Relaxed surfaces of Ba2RuO3 (Immm)

Miller indices refer to the conventional cell with roughly a = 3.9 Å, b = 4.0 Å, c = 13.5 Å. A slab's termination, or an adsorbate's site, needn't be the most stable one. Unless it was free, the lattice is the bulk crystal's, which may come from another functional.

A (213) slab (28 Ba, 42 O and 14 Ru atoms), relaxed in r2SCAN:
84
Lattice="10.7654 0 0 2.3935 12.0329 0 0 0 27.0672" pbc="T T F"
O 9.788 3.69 7.813
O 5.602 9.707 7.812
Ba 7.672 2.357 8.739
Ru 10.955 2.589 8.688
Ba 3.558 3.085 8.686
Ba 3.486 8.374 8.739
Ru 6.769 8.605 8.688
Ba 10.138 9.102 8.686
O 3.684 5.816 8.819
O 10.263 11.832 8.819
O 1.696 1.452 9.359
O 8.276 7.468 9.359
O 5.381 1.277 9.56
O 11.96 7.293 9.56
Ba 9.937 5.471 10.065
Ba 5.751 11.488 10.065
Ru 2.473 5.69 10.281
Ba 5.914 5.846 10.317
Ru 9.053 11.706 10.281
Ba 12.494 11.862 10.317
O 10.025 2.611 10.393
O 5.839 8.628 10.394
O 7.583 3.929 11.034
O 3.745 4.145 11.013
O 3.397 9.945 11.034
O 10.324 10.162 11.013
Ru 8.858 2.494 11.917
Ba 1.522 2.711 11.887
O 1.34 5.51 11.881
Ru 4.672 8.51 11.917
Ba 8.102 8.727 11.887
O 7.92 11.526 11.881
Ba 5.442 2.317 12.009
Ba 12.021 8.333 12.008
O 3.192 0.806 12.738
O 10.17 0.998 12.671
O 9.771 6.823 12.737
O 5.984 7.014 12.671
O 7.805 2.387 13.534
Ru 11.095 5.395 13.534
Ba 3.682 5.591 13.488
O 3.619 8.403 13.534
Ru 6.909 11.411 13.534
Ba 10.261 11.607 13.488
Ba 7.743 5.199 13.58
Ba 3.557 11.215 13.58
O 1.653 3.967 14.33
O 8.233 9.983 14.33
O 5.44 3.775 14.397
O 12.02 9.792 14.397
Ba 10.169 2.456 15.059
Ba 5.983 8.473 15.059
Ba 3.323 2.062 15.18
Ru 6.753 2.279 15.15
O 10.084 5.28 15.186
Ba 9.902 8.079 15.18
Ru 2.567 8.296 15.15
O 5.898 11.296 15.186
O 8.028 0.844 16.034
O 3.842 6.861 16.034
O 1.101 0.628 16.054
O 7.68 6.644 16.054
O 5.586 2.162 16.674
O 12.165 8.179 16.674
Ba 5.51 4.943 16.75
Ru 8.951 5.1 16.786
Ba 12.09 10.96 16.75
Ru 4.765 11.116 16.786
Ba 1.488 5.319 17.002
Ba 8.067 11.335 17.002
O 10.23 3.496 17.507
O 6.044 9.513 17.507
O 3.149 3.321 17.709
O 9.728 9.338 17.708
O 7.741 4.974 18.248
O 3.555 10.99 18.248
Ba 7.938 2.416 18.328
Ba 3.752 8.432 18.328
Ba 1.287 1.688 18.381
Ru 4.656 2.185 18.379
Ba 7.866 7.704 18.381
Ru 11.235 8.201 18.379
O 5.822 1.083 19.255
O 1.637 7.099 19.255

A (130) slab (20 Ba, 30 O and 10 Ru atoms), relaxed in r2SCAN with the first 24 atoms held:
60
Lattice="9.1442 0 0 -0.9059 9.0993 0 0 0 27.8193" pbc="T T F"
O 2.797 3.089 11.696
Ba 7.561 1.24 12.328
O 5.584 3.029 12.328
Ru 4.023 4.443 12.328
O 2.461 5.857 12.328
Ba 0.485 7.646 12.328
O 5.249 5.797 12.961
Ba 3.843 1.255 13.593
Ba 0.868 3.948 13.593
O 8.036 5.738 13.593
Ru 6.475 7.151 13.593
O 4.913 8.565 13.593
O 7.701 8.506 14.226
Ru 0.689 0.761 14.859
O 8.271 2.175 14.859
Ba 6.295 3.964 14.859
Ba 3.321 6.657 14.859
O 1.344 8.446 14.859
O 1.915 2.115 15.491
Ba 6.679 0.266 16.124
O 4.703 2.055 16.124
Ru 3.141 3.469 16.124
O 1.579 4.883 16.124
Ba -0.397 6.672 16.124
O 3.643 4.024 8.307
Ru 4.882 5.393 8.61
Ba 8.145 2.213 8.653
Ba 1.395 8.324 8.653
O 6.325 4.003 8.811
O 3.356 6.69 8.811
O 6.172 6.816 9.132
Ru 7.371 8.141 9.689
O 6.775 0.548 9.835
Ba 4.674 2.246 9.836
Ba 1.772 4.873 9.836
O -0.125 6.796 9.835
O 0.378 0.418 10.288
O 3.102 0.273 10.939
O -0.035 3.113 10.939
Ru 1.57 1.734 10.961
Ba 7.213 5.052 11.018
Ba 4.313 7.678 11.018
O 4.422 4.884 16.764
Ba 2.889 0.295 17.392
Ba 0.008 2.904 17.392
O 7.226 4.808 17.598
Ru 5.605 6.191 17.585
O 4.068 7.667 17.598
O 6.804 7.515 18.22
Ba 5.394 3.024 18.466
Ba 2.475 5.667 18.466
O 7.298 1.156 18.608
O 0.428 7.376 18.608
Ru 8.033 8.873 18.736
O 1.036 1.144 19.119
Ba 8.198 5.749 19.831
Ba 4.908 8.727 19.831
O 3.863 1.41 19.856
Ru 2.199 2.429 19.924
O 1.021 3.984 19.856
